Relaxed structures from a DFT study of a neutral Al atom on Ga's site in clean GaN(10-10), strained by +3.0% in its plane

They can include metastable forms and reference structures, such as a clean host or a free molecule. Learned potentials proposed many of the starting structures, and made any amorphous part.

A slab (AlGa79H16N80), relaxed in r2SCAN+rVV10 with the first 48 atoms held:
176
Lattice="13.0888 0 0 0 10.6586 0 0 0 25" pbc="T T F"
H 0 4.79 6
H 3.272 4.79 6
H 6.544 4.79 6
H 9.817 4.79 6
H 0 10.119 6
H 3.272 10.119 6
H 6.544 10.119 6
H 9.817 10.119 6
H 0 2.355 6.526
H 3.272 2.355 6.526
H 6.544 2.355 6.526
H 9.817 2.355 6.526
H 0 7.684 6.526
H 3.272 7.684 6.526
H 6.544 7.684 6.526
H 9.817 7.684 6.526
Ga 0 0 7.474
Ga 3.272 0 7.474
Ga 6.544 0 7.474
Ga 9.817 0 7.474
N 0 2.008 7.474
N 3.272 2.008 7.474
N 6.544 2.008 7.474
N 9.817 2.008 7.474
Ga 0 5.329 7.474
Ga 3.272 5.329 7.474
Ga 6.544 5.329 7.474
Ga 9.817 5.329 7.474
N 0 7.337 7.474
N 3.272 7.337 7.474
N 6.544 7.337 7.474
N 9.817 7.337 7.474
Ga 1.636 2.665 8.372
Ga 4.908 2.665 8.372
Ga 8.181 2.665 8.372
Ga 11.453 2.665 8.372
N 1.636 4.672 8.372
N 4.908 4.672 8.372
N 8.181 4.672 8.372
N 11.453 4.672 8.372
Ga 1.636 7.994 8.372
Ga 4.908 7.994 8.372
Ga 8.181 7.994 8.372
Ga 11.453 7.994 8.372
N 1.636 10.002 8.372
N 4.908 10.002 8.372
N 8.181 10.002 8.372
N 11.453 10.002 8.372
N 1.636 1.984 10.19
N 4.908 1.984 10.19
N 8.181 1.984 10.19
N 11.453 1.984 10.191
Ga 1.636 5.312 10.193
Ga 4.908 5.312 10.193
Ga 8.181 5.312 10.193
Ga 11.453 5.312 10.193
N 1.636 7.313 10.19
N 4.908 7.313 10.19
N 8.181 7.313 10.19
N 11.453 7.313 10.19
Ga 1.636 10.641 10.193
Ga 4.908 10.641 10.193
Ga 8.181 10.641 10.193
Ga 11.453 10.641 10.193
Ga 0 2.662 11.075
Ga 3.272 2.662 11.074
Ga 6.545 2.662 11.074
Ga 9.817 2.662 11.075
N 0 4.648 11.072
N 3.272 4.648 11.071
N 6.545 4.648 11.071
N 9.817 4.648 11.072
Ga 0 7.991 11.074
Ga 3.272 7.991 11.074
Ga 6.545 7.991 11.074
Ga 9.817 7.991 11.074
N 0 9.978 11.072
N 3.272 9.978 11.072
N 6.544 9.978 11.072
N 9.817 9.978 11.072
N 0 1.983 12.909
N 3.272 1.983 12.908
N 6.545 1.983 12.908
N 9.816 1.983 12.909
Ga 0 5.317 12.901
Ga 3.271 5.317 12.9
Ga 6.545 5.317 12.9
Ga 9.817 5.317 12.901
N 0 7.312 12.908
N 3.272 7.312 12.908
N 6.545 7.313 12.908
N 9.817 7.313 12.908
Ga 0 10.647 12.902
Ga 3.272 10.647 12.901
Ga 6.545 10.647 12.901
Ga 9.817 10.647 12.902
Ga 1.636 2.663 13.773
Ga 4.908 2.664 13.77
Ga 8.18 2.663 13.773
Ga 11.453 2.663 13.773
N 1.635 4.649 13.764
N 4.908 4.649 13.762
N 8.181 4.649 13.764
N 11.453 4.649 13.765
Ga 1.636 7.992 13.772
Ga 4.908 7.992 13.771
Ga 8.18 7.992 13.772
Ga 11.453 7.992 13.772
N 1.636 9.979 13.765
N 4.908 9.979 13.764
N 8.18 9.979 13.765
N 11.453 9.978 13.765
N 1.638 1.98 15.619
N 4.908 1.98 15.615
N 8.178 1.98 15.62
N 11.453 1.98 15.618
Ga 1.635 5.307 15.614
Ga 4.908 5.306 15.611
Ga 8.181 5.307 15.614
Ga 11.453 5.305 15.615
N 1.636 7.31 15.617
N 4.908 7.31 15.616
N 8.18 7.31 15.617
N 11.453 7.309 15.617
Ga 1.636 10.634 15.615
Ga 4.908 10.634 15.614
Ga 8.18 10.634 15.615
Ga 11.453 10.635 15.615
Ga 0.001 2.677 16.44
Ga 3.274 2.681 16.438
Ga 6.543 2.681 16.438
Ga 9.816 2.677 16.44
Ga 0 8.006 16.44
Ga 3.273 8.004 16.441
Ga 6.544 8.004 16.441
Ga 9.817 8.006 16.44
N 0 4.652 16.458
N 3.271 4.654 16.452
N 6.545 4.654 16.452
N 9.817 4.652 16.458
N 0 9.981 16.459
N 3.273 9.982 16.46
N 6.544 9.982 16.46
N 9.817 9.981 16.459
N 0.004 1.952 18.348
N 9.812 1.952 18.348
N 0.001 7.282 18.348
N 3.276 7.277 18.35
N 6.54 7.277 18.35
N 9.815 7.282 18.348
N 3.304 1.965 18.36
N 6.513 1.965 18.36
Ga 0.003 5.287 18.392
Ga 3.287 5.276 18.393
Ga 6.53 5.276 18.393
Ga 9.814 5.287 18.392
Ga 0.001 10.617 18.392
Ga 3.273 10.623 18.39
Ga 6.544 10.623 18.39
Ga 9.816 10.617 18.392
Ga 1.647 2.802 18.897
Al 4.908 2.777 18.877
Ga 8.169 2.802 18.896
Ga 11.453 2.805 18.901
Ga 1.64 8.134 18.9
Ga 4.908 8.138 18.902
Ga 8.177 8.134 18.9
Ga 11.453 8.135 18.901
N 4.908 4.544 19.055
N 1.641 4.614 19.089
N 8.176 4.614 19.089
N 11.453 4.616 19.093
N 1.639 9.947 19.094
N 8.178 9.947 19.094
N 11.453 9.946 19.096
N 4.908 9.95 19.099

A slab (AlGa79H16N80), relaxed in r2SCAN+rVV10 with the first 48 atoms held:
176
Lattice="13.0888 0 0 0 10.6586 0 0 0 25" pbc="T T F"
H 0 4.79 6
H 3.272 4.79 6
H 6.544 4.79 6
H 9.817 4.79 6
H 0 10.119 6
H 3.272 10.119 6
H 6.544 10.119 6
H 9.817 10.119 6
H 0 2.355 6.526
H 3.272 2.355 6.526
H 6.544 2.355 6.526
H 9.817 2.355 6.526
H 0 7.684 6.526
H 3.272 7.684 6.526
H 6.544 7.684 6.526
H 9.817 7.684 6.526
Ga 0 0 7.474
Ga 3.272 0 7.474
Ga 6.544 0 7.474
Ga 9.817 0 7.474
N 0 2.008 7.474
N 3.272 2.008 7.474
N 6.544 2.008 7.474
N 9.817 2.008 7.474
Ga 0 5.329 7.474
Ga 3.272 5.329 7.474
Ga 6.544 5.329 7.474
Ga 9.817 5.329 7.474
N 0 7.337 7.474
N 3.272 7.337 7.474
N 6.544 7.337 7.474
N 9.817 7.337 7.474
Ga 1.636 2.665 8.372
Ga 4.908 2.665 8.372
Ga 8.181 2.665 8.372
Ga 11.453 2.665 8.372
N 1.636 4.672 8.372
N 4.908 4.672 8.372
N 8.181 4.672 8.372
N 11.453 4.672 8.372
Ga 1.636 7.994 8.372
Ga 4.908 7.994 8.372
Ga 8.181 7.994 8.372
Ga 11.453 7.994 8.372
N 1.636 10.002 8.372
N 4.908 10.002 8.372
N 8.181 10.002 8.372
N 11.453 10.002 8.372
N 1.636 1.984 10.19
N 4.908 1.984 10.19
N 8.181 1.983 10.19
N 11.453 1.983 10.19
Ga 1.636 5.312 10.193
Ga 4.908 5.312 10.193
Ga 8.181 5.312 10.193
Ga 11.453 5.312 10.193
N 1.636 7.313 10.19
N 4.908 7.313 10.19
N 8.18 7.313 10.19
N 11.453 7.313 10.19
Ga 1.636 10.641 10.193
Ga 4.908 10.641 10.193
Ga 8.18 10.641 10.193
Ga 11.453 10.641 10.193
Ga 0 2.662 11.074
Ga 3.272 2.662 11.073
Ga 6.545 2.662 11.074
Ga 9.817 2.662 11.074
N 0 4.648 11.072
N 3.272 4.649 11.072
N 6.544 4.648 11.072
N 9.817 4.648 11.072
Ga 0 7.991 11.074
Ga 3.272 7.991 11.074
Ga 6.544 7.991 11.074
Ga 9.817 7.991 11.074
N 0.001 9.978 11.073
N 3.272 9.978 11.072
N 6.544 9.978 11.073
N 9.817 9.977 11.071
N 0 1.983 12.907
N 3.272 1.984 12.907
N 6.545 1.983 12.907
N 9.817 1.983 12.907
Ga 0 5.317 12.902
Ga 3.272 5.317 12.901
Ga 6.545 5.317 12.902
Ga 9.817 5.317 12.902
N 0 7.313 12.908
N 3.272 7.312 12.907
N 6.544 7.313 12.908
N 9.817 7.312 12.908
Ga 0.001 10.646 12.903
Ga 3.272 10.648 12.901
Ga 6.544 10.646 12.903
Ga 9.817 10.646 12.901
Ga 1.635 2.663 13.77
Ga 4.909 2.663 13.77
Ga 8.181 2.662 13.771
Ga 11.452 2.662 13.771
N 8.181 4.649 13.765
N 11.453 4.649 13.765
N 1.636 4.65 13.765
N 4.908 4.65 13.765
Ga 1.637 7.992 13.772
Ga 4.908 7.992 13.772
Ga 8.181 7.992 13.772
Ga 11.453 7.992 13.772
N 1.638 9.978 13.767
N 4.906 9.978 13.767
N 8.181 9.978 13.764
N 11.452 9.978 13.764
N 1.634 1.98 15.613
N 4.91 1.98 15.613
N 8.181 1.979 15.615
N 11.452 1.979 15.615
Ga 1.637 5.306 15.615
Ga 4.907 5.306 15.615
Ga 8.181 5.305 15.616
Ga 11.453 5.305 15.616
N 1.639 7.312 15.618
N 4.905 7.312 15.618
N 8.181 7.308 15.617
N 11.453 7.308 15.617
Ga 1.636 10.635 15.617
Ga 4.908 10.635 15.617
Ga 8.181 10.634 15.615
Ga 11.452 10.634 15.615
Ga -0.001 2.677 16.438
Ga 3.272 2.673 16.433
Ga 6.545 2.677 16.438
Ga 9.817 2.676 16.439
Ga 0 8.005 16.439
Ga 3.272 8.013 16.443
Ga 6.544 8.005 16.439
Ga 9.817 8.006 16.44
N 3.272 4.648 16.458
N 0.001 4.653 16.459
N 6.544 4.653 16.459
N 9.817 4.651 16.46
N 3.272 9.999 16.488
N 6.546 9.979 16.455
N 9.817 9.98 16.46
N 13.087 9.979 16.455
N 3.272 1.906 18.332
N 6.546 1.949 18.343
N 13.087 1.95 18.343
N 9.817 1.952 18.348
N 3.272 7.277 18.349
N 9.817 7.282 18.348
Ga 0.005 5.284 18.395
Ga 3.272 5.284 18.393
Ga 6.539 5.284 18.395
Ga 9.817 5.288 18.393
N 0.006 7.283 18.35
N 6.538 7.283 18.35
Ga 0.009 10.615 18.388
Al 3.272 10.615 18.351
Ga 6.536 10.615 18.388
Ga 9.817 10.617 18.394
Ga 1.645 2.787 18.89
Ga 4.899 2.787 18.889
Ga 8.179 2.805 18.9
Ga 11.454 2.805 18.9
Ga 1.641 8.149 18.894
Ga 4.903 8.149 18.894
Ga 8.178 8.134 18.901
Ga 11.455 8.134 18.901
N 1.677 9.964 19.04
N 4.868 9.964 19.04
N 1.64 4.598 19.09
N 4.904 4.598 19.09
N 8.179 4.617 19.095
N 11.454 4.617 19.095
N 8.175 9.946 19.094
N 11.458 9.946 19.094

A slab (AlGa79H16N80), relaxed in r2SCAN+rVV10 with the first 48 atoms held:
176
Lattice="13.0888 0 0 0 10.6586 0 0 0 25" pbc="T T F"
H 0 4.79 6
H 3.272 4.79 6
H 6.544 4.79 6
H 9.817 4.79 6
H 0 10.119 6
H 3.272 10.119 6
H 6.544 10.119 6
H 9.817 10.119 6
H 0 2.355 6.526
H 3.272 2.355 6.526
H 6.544 2.355 6.526
H 9.817 2.355 6.526
H 0 7.684 6.526
H 3.272 7.684 6.526
H 6.544 7.684 6.526
H 9.817 7.684 6.526
Ga 0 0 7.474
Ga 3.272 0 7.474
Ga 6.544 0 7.474
Ga 9.817 0 7.474
N 0 2.008 7.474
N 3.272 2.008 7.474
N 6.544 2.008 7.474
N 9.817 2.008 7.474
Ga 0 5.329 7.474
Ga 3.272 5.329 7.474
Ga 6.544 5.329 7.474
Ga 9.817 5.329 7.474
N 0 7.337 7.474
N 3.272 7.337 7.474
N 6.544 7.337 7.474
N 9.817 7.337 7.474
Ga 1.636 2.665 8.372
Ga 4.908 2.665 8.372
Ga 8.181 2.665 8.372
Ga 11.453 2.665 8.372
N 1.636 4.672 8.372
N 4.908 4.672 8.372
N 8.181 4.672 8.372
N 11.453 4.672 8.372
Ga 1.636 7.994 8.372
Ga 4.908 7.994 8.372
Ga 8.181 7.994 8.372
Ga 11.453 7.994 8.372
N 1.636 10.002 8.372
N 4.908 10.002 8.372
N 8.181 10.002 8.372
N 11.453 10.002 8.372
N 1.636 1.984 10.19
N 4.908 1.984 10.19
N 8.18 1.984 10.191
N 11.454 1.984 10.191
Ga 1.636 5.312 10.192
Ga 4.909 5.312 10.192
Ga 8.18 5.312 10.193
Ga 11.453 5.312 10.193
N 1.636 7.313 10.19
N 4.908 7.313 10.19
N 8.18 7.313 10.19
N 11.453 7.313 10.19
Ga 1.636 10.641 10.192
Ga 4.908 10.641 10.192
Ga 8.18 10.641 10.193
Ga 11.453 10.641 10.193
Ga 0.002 2.662 11.076
Ga 3.272 2.662 11.074
Ga 6.543 2.662 11.076
Ga 9.817 2.662 11.074
N 0 4.648 11.072
N 3.272 4.648 11.07
N 6.544 4.648 11.072
N 9.817 4.648 11.072
Ga 0 7.992 11.074
Ga 3.272 7.991 11.073
Ga 6.544 7.991 11.074
Ga 9.817 7.991 11.074
N 0 9.978 11.072
N 3.272 9.977 11.071
N 6.544 9.978 11.072
N 9.817 9.978 11.071
N 0.004 1.983 12.912
N 3.272 1.982 12.906
N 6.541 1.983 12.912
N 9.817 1.983 12.908
Ga 0.001 5.318 12.901
Ga 3.272 5.317 12.899
Ga 6.543 5.317 12.901
Ga 9.817 5.317 12.901
N 0 7.313 12.908
N 3.272 7.313 12.907
N 6.544 7.313 12.908
N 9.817 7.312 12.907
Ga 0.001 10.646 12.901
Ga 3.272 10.646 12.9
Ga 6.544 10.646 12.901
Ga 9.817 10.647 12.901
Ga 1.641 2.662 13.777
Ga 4.904 2.662 13.777
Ga 8.179 2.663 13.771
Ga 11.454 2.663 13.771
N 1.637 4.649 13.763
N 4.908 4.649 13.763
N 8.18 4.649 13.764
N 11.453 4.649 13.764
Ga 1.637 7.991 13.773
Ga 4.908 7.991 13.773
Ga 8.18 7.992 13.771
Ga 11.453 7.992 13.771
N 1.636 9.98 13.765
N 4.908 9.98 13.765
N 8.18 9.978 13.764
N 11.453 9.978 13.764
N 1.673 1.997 15.634
N 4.872 1.997 15.634
N 8.176 1.98 15.616
N 11.457 1.98 15.616
Ga 1.645 5.293 15.617
Ga 4.899 5.293 15.617
Ga 8.179 5.305 15.614
Ga 11.454 5.305 15.614
N 1.639 7.301 15.616
N 4.905 7.301 15.616
N 8.18 7.31 15.616
N 11.454 7.31 15.616
Ga 1.639 10.643 15.613
Ga 4.906 10.643 15.613
Ga 8.18 10.635 15.613
Ga 11.454 10.635 15.613
Ga 0.009 2.675 16.433
Al 3.272 2.663 16.438
Ga 6.535 2.675 16.433
Ga 9.817 2.677 16.436
Ga 0.003 8.005 16.436
Ga 3.272 8.005 16.434
Ga 6.541 8.005 16.436
Ga 9.817 8.007 16.437
N 3.272 4.592 16.453
N 0.001 4.651 16.458
N 6.543 4.651 16.458
N 9.817 4.652 16.457
N 0.003 9.983 16.455
N 3.272 9.978 16.453
N 6.541 9.983 16.455
N 9.817 9.982 16.457
N 0 1.953 18.343
N 3.272 1.972 18.279
N 6.545 1.953 18.343
N 9.817 1.955 18.344
N 0.002 7.285 18.345
N 3.272 7.279 18.34
N 6.542 7.285 18.345
N 9.817 7.284 18.345
Ga 0 5.291 18.391
Ga 3.272 5.281 18.38
Ga 6.544 5.291 18.391
Ga 9.817 5.29 18.39
Ga 0 10.619 18.389
Ga 3.272 10.627 18.377
Ga 6.544 10.619 18.389
Ga 9.817 10.62 18.39
Ga 1.637 2.81 18.883
Ga 4.907 2.809 18.883
Ga 8.18 2.809 18.896
Ga 11.454 2.809 18.896
Ga 1.64 8.14 18.896
Ga 4.905 8.14 18.895
Ga 8.18 8.137 18.898
Ga 11.453 8.137 18.898
N 1.637 4.619 19.095
N 4.908 4.618 19.095
N 8.18 4.619 19.094
N 11.453 4.619 19.094
N 8.18 9.948 19.093
N 11.453 9.948 19.092
N 1.64 9.953 19.089
N 4.904 9.953 19.089

A slab (AlGa79H16N80), relaxed in r2SCAN+rVV10 with the first 48 atoms held:
176
Lattice="13.0888 0 0 0 10.6586 0 0 0 25" pbc="T T F"
H 0 4.79 6
H 3.272 4.79 6
H 6.544 4.79 6
H 9.817 4.79 6
H 0 10.119 6
H 3.272 10.119 6
H 6.544 10.119 6
H 9.817 10.119 6
H 0 2.355 6.526
H 3.272 2.355 6.526
H 6.544 2.355 6.526
H 9.817 2.355 6.526
H 0 7.684 6.526
H 3.272 7.684 6.526
H 6.544 7.684 6.526
H 9.817 7.684 6.526
Ga 0 0 7.474
Ga 3.272 0 7.474
Ga 6.544 0 7.474
Ga 9.817 0 7.474
N 0 2.008 7.474
N 3.272 2.008 7.474
N 6.544 2.008 7.474
N 9.817 2.008 7.474
Ga 0 5.329 7.474
Ga 3.272 5.329 7.474
Ga 6.544 5.329 7.474
Ga 9.817 5.329 7.474
N 0 7.337 7.474
N 3.272 7.337 7.474
N 6.544 7.337 7.474
N 9.817 7.337 7.474
Ga 1.636 2.665 8.372
Ga 4.908 2.665 8.372
Ga 8.181 2.665 8.372
Ga 11.453 2.665 8.372
N 1.636 4.672 8.372
N 4.908 4.672 8.372
N 8.181 4.672 8.372
N 11.453 4.672 8.372
Ga 1.636 7.994 8.372
Ga 4.908 7.994 8.372
Ga 8.181 7.994 8.372
Ga 11.453 7.994 8.372
N 1.636 10.002 8.372
N 4.908 10.002 8.372
N 8.181 10.002 8.372
N 11.453 10.002 8.372
N 1.637 1.983 10.19
N 4.908 1.984 10.19
N 8.18 1.983 10.19
N 11.453 1.983 10.19
Ga 1.636 5.312 10.193
Ga 4.908 5.312 10.192
Ga 8.18 5.312 10.193
Ga 11.453 5.312 10.193
N 1.637 7.313 10.19
N 4.908 7.313 10.19
N 8.18 7.313 10.19
N 11.453 7.313 10.19
Ga 1.638 10.641 10.194
Ga 4.908 10.642 10.193
Ga 8.179 10.641 10.194
Ga 11.453 10.641 10.193
Ga 0 2.662 11.073
Ga 3.273 2.662 11.074
Ga 6.544 2.662 11.074
Ga 9.816 2.661 11.073
N 0 4.648 11.071
N 3.273 4.649 11.072
N 6.544 4.649 11.072
N 9.816 4.648 11.071
Ga 0 7.991 11.073
Ga 3.273 7.991 11.074
Ga 6.544 7.991 11.074
Ga 9.816 7.991 11.073
N 0.001 9.977 11.071
N 3.275 9.978 11.076
N 6.542 9.978 11.076
N 9.816 9.977 11.071
N 0 1.982 12.907
N 3.272 1.982 12.906
N 6.545 1.982 12.906
N 9.816 1.982 12.907
Ga 0 5.317 12.9
Ga 3.274 5.316 12.901
Ga 6.542 5.316 12.901
Ga 9.816 5.317 12.9
N 0 7.311 12.907
N 3.275 7.313 12.908
N 6.542 7.314 12.908
N 9.816 7.311 12.907
Ga 0.001 10.646 12.9
Ga 3.276 10.645 12.907
Ga 6.54 10.645 12.907
Ga 9.816 10.646 12.901
Ga 1.636 2.662 13.77
Ga 4.908 2.653 13.775
Ga 8.18 2.662 13.77
Ga 11.453 2.662 13.77
N 1.637 4.649 13.763
N 4.908 4.641 13.765
N 8.18 4.649 13.763
N 11.453 4.648 13.763
Ga 1.637 7.991 13.77
Ga 4.908 7.999 13.774
Ga 8.18 7.991 13.77
Ga 11.453 7.991 13.77
N 1.636 9.976 13.762
N 4.908 9.994 13.805
N 8.18 9.976 13.762
N 11.453 9.978 13.762
N 4.908 1.926 15.611
N 1.637 1.978 15.614
N 8.18 1.978 15.614
N 11.453 1.98 15.614
Ga 1.639 5.304 15.613
Ga 4.908 5.304 15.612
Ga 8.177 5.304 15.613
Ga 11.453 5.305 15.613
N 1.64 7.311 15.616
N 4.908 7.304 15.613
N 8.177 7.311 15.616
N 11.453 7.309 15.614
Ga 1.647 10.632 15.612
Al 4.908 10.632 15.603
Ga 8.17 10.632 15.612
Ga 11.453 10.635 15.611
Ga 0.001 2.677 16.435
Ga 3.279 2.666 16.431
Ga 6.537 2.665 16.431
Ga 9.815 2.677 16.435
Ga 0.001 8.007 16.435
Ga 3.277 8.017 16.431
Ga 6.539 8.017 16.431
Ga 9.815 8.007 16.435
N 3.312 9.997 16.427
N 6.504 9.997 16.427
N 3.276 4.643 16.454
N 6.541 4.643 16.454
N 0.001 4.652 16.456
N 9.816 4.652 16.456
N 0.004 9.982 16.453
N 9.813 9.981 16.453
N 0.001 1.955 18.343
N 3.274 1.954 18.343
N 6.543 1.954 18.343
N 9.816 1.954 18.343
N 0 7.283 18.344
N 3.274 7.284 18.338
N 6.543 7.284 18.338
N 9.817 7.283 18.344
Ga 0 5.289 18.389
Ga 3.273 5.289 18.385
Ga 6.543 5.289 18.385
Ga 9.816 5.289 18.389
Ga 0.001 10.62 18.384
Ga 3.279 10.619 18.376
Ga 6.538 10.619 18.376
Ga 9.815 10.62 18.384
Ga 1.638 2.808 18.895
Ga 4.908 2.81 18.899
Ga 8.179 2.808 18.894
Ga 11.453 2.808 18.897
Ga 1.638 8.136 18.892
Ga 4.908 8.136 18.897
Ga 8.179 8.136 18.892
Ga 11.453 8.138 18.896
N 1.637 4.619 19.091
N 4.908 4.621 19.094
N 8.179 4.619 19.091
N 11.453 4.619 19.092
N 1.642 9.948 19.076
N 4.908 9.947 19.094
N 8.175 9.948 19.076
N 11.453 9.949 19.088

A slab (AlGa79H16N80), relaxed in r2SCAN+rVV10 with the first 48 atoms held:
176
Lattice="13.0888 0 0 0 10.6586 0 0 0 25" pbc="T T F"
H 0 4.79 6
H 3.272 4.79 6
H 6.544 4.79 6
H 9.817 4.79 6
H 0 10.119 6
H 3.272 10.119 6
H 6.544 10.119 6
H 9.817 10.119 6
H 0 2.355 6.526
H 3.272 2.355 6.526
H 6.544 2.355 6.526
H 9.817 2.355 6.526
H 0 7.684 6.526
H 3.272 7.684 6.526
H 6.544 7.684 6.526
H 9.817 7.684 6.526
Ga 0 0 7.474
Ga 3.272 0 7.474
Ga 6.544 0 7.474
Ga 9.817 0 7.474
N 0 2.008 7.474
N 3.272 2.008 7.474
N 6.544 2.008 7.474
N 9.817 2.008 7.474
Ga 0 5.329 7.474
Ga 3.272 5.329 7.474
Ga 6.544 5.329 7.474
Ga 9.817 5.329 7.474
N 0 7.337 7.474
N 3.272 7.337 7.474
N 6.544 7.337 7.474
N 9.817 7.337 7.474
Ga 1.636 2.665 8.372
Ga 4.908 2.665 8.372
Ga 8.181 2.665 8.372
Ga 11.453 2.665 8.372
N 1.636 4.672 8.372
N 4.908 4.672 8.372
N 8.181 4.672 8.372
N 11.453 4.672 8.372
Ga 1.636 7.994 8.372
Ga 4.908 7.994 8.372
Ga 8.181 7.994 8.372
Ga 11.453 7.994 8.372
N 1.636 10.002 8.372
N 4.908 10.002 8.372
N 8.181 10.002 8.372
N 11.453 10.002 8.372
N 1.636 1.982 10.189
N 4.909 1.982 10.189
N 8.18 1.983 10.19
N 11.453 1.983 10.19
Ga 1.638 5.311 10.193
Ga 4.906 5.311 10.193
Ga 8.18 5.312 10.192
Ga 11.453 5.312 10.192
N 1.639 7.314 10.19
N 4.906 7.314 10.19
N 8.18 7.312 10.19
N 11.453 7.312 10.19
Ga 1.64 10.639 10.196
Ga 4.904 10.639 10.196
Ga 8.18 10.641 10.193
Ga 11.454 10.641 10.193
Ga 0 2.661 11.072
Ga 3.272 2.651 11.078
Ga 6.544 2.661 11.072
Ga 9.817 2.662 11.073
N 0.001 4.649 11.07
N 3.272 4.64 11.072
N 6.544 4.648 11.07
N 9.817 4.648 11.07
Ga 0.001 7.991 11.072
Ga 3.272 7.999 11.075
Ga 6.544 7.991 11.072
Ga 9.817 7.991 11.072
N 0.001 9.976 11.069
N 3.272 9.992 11.11
N 6.544 9.976 11.069
N 9.817 9.977 11.07
N 3.272 1.928 12.903
N 0.001 1.981 12.905
N 6.543 1.981 12.905
N 9.817 1.983 12.906
Ga 0.003 5.316 12.9
Ga 3.272 5.316 12.898
Ga 6.541 5.316 12.9
Ga 9.817 5.317 12.899
N 0.004 7.314 12.907
N 3.272 7.308 12.904
N 6.541 7.314 12.907
N 9.817 7.313 12.906
Ga 0.011 10.645 12.898
Al 3.272 10.64 12.891
Ga 6.534 10.645 12.898
Ga 9.817 10.646 12.898
N 1.677 9.995 13.737
N 4.867 9.995 13.737
Ga 1.643 2.652 13.764
Ga 4.901 2.652 13.764
Ga 8.179 2.662 13.768
Ga 11.454 2.662 13.768
N 1.639 4.641 13.76
N 4.905 4.641 13.76
N 8.179 4.649 13.761
N 11.454 4.649 13.761
Ga 1.641 8.001 13.765
Ga 4.903 8.001 13.765
Ga 8.179 7.992 13.768
Ga 11.454 7.992 13.768
N 8.175 9.979 13.759
N 11.458 9.979 13.759
N 1.638 1.98 15.612
N 4.907 1.98 15.612
N 8.18 1.981 15.613
N 11.453 1.981 15.612
Ga 1.637 5.305 15.608
Ga 4.907 5.305 15.608
Ga 8.18 5.306 15.611
Ga 11.453 5.306 15.611
N 1.637 7.312 15.608
N 4.907 7.312 15.608
N 8.18 7.31 15.612
N 11.453 7.31 15.612
Ga 1.642 10.635 15.6
Ga 4.902 10.635 15.6
Ga 8.179 10.636 15.608
Ga 11.454 10.636 15.608
Ga 0.002 2.678 16.432
Ga 3.272 2.679 16.435
Ga 6.543 2.678 16.432
Ga 9.817 2.678 16.433
Ga 0.002 8.007 16.432
Ga 3.272 8.007 16.434
Ga 6.543 8.007 16.431
Ga 9.817 8.008 16.433
N 0.005 9.983 16.446
N 6.539 9.982 16.446
N 0.001 4.654 16.454
N 3.272 4.654 16.455
N 6.543 4.654 16.454
N 9.817 4.653 16.454
N 3.272 9.981 16.455
N 9.817 9.983 16.45
N 0.001 1.955 18.34
N 3.272 1.955 18.343
N 6.544 1.955 18.34
N 9.817 1.955 18.341
N 0.001 7.285 18.34
N 3.272 7.284 18.342
N 6.544 7.285 18.34
N 9.817 7.284 18.342
Ga 0.001 5.291 18.387
Ga 3.272 5.291 18.388
Ga 6.544 5.291 18.387
Ga 9.817 5.29 18.388
Ga 0.003 10.62 18.382
Ga 3.272 10.62 18.386
Ga 6.542 10.62 18.382
Ga 9.817 10.621 18.383
Ga 1.636 2.809 18.897
Ga 4.908 2.809 18.897
Ga 8.18 2.808 18.895
Ga 11.453 2.809 18.895
Ga 1.636 8.139 18.895
Ga 4.908 8.139 18.895
Ga 8.18 8.138 18.893
Ga 11.453 8.138 18.893
N 1.636 4.62 19.092
N 4.908 4.62 19.092
N 8.18 4.619 19.09
N 11.453 4.62 19.09
N 1.636 9.949 19.09
N 4.908 9.949 19.09
N 8.179 9.95 19.083
N 11.454 9.949 19.083
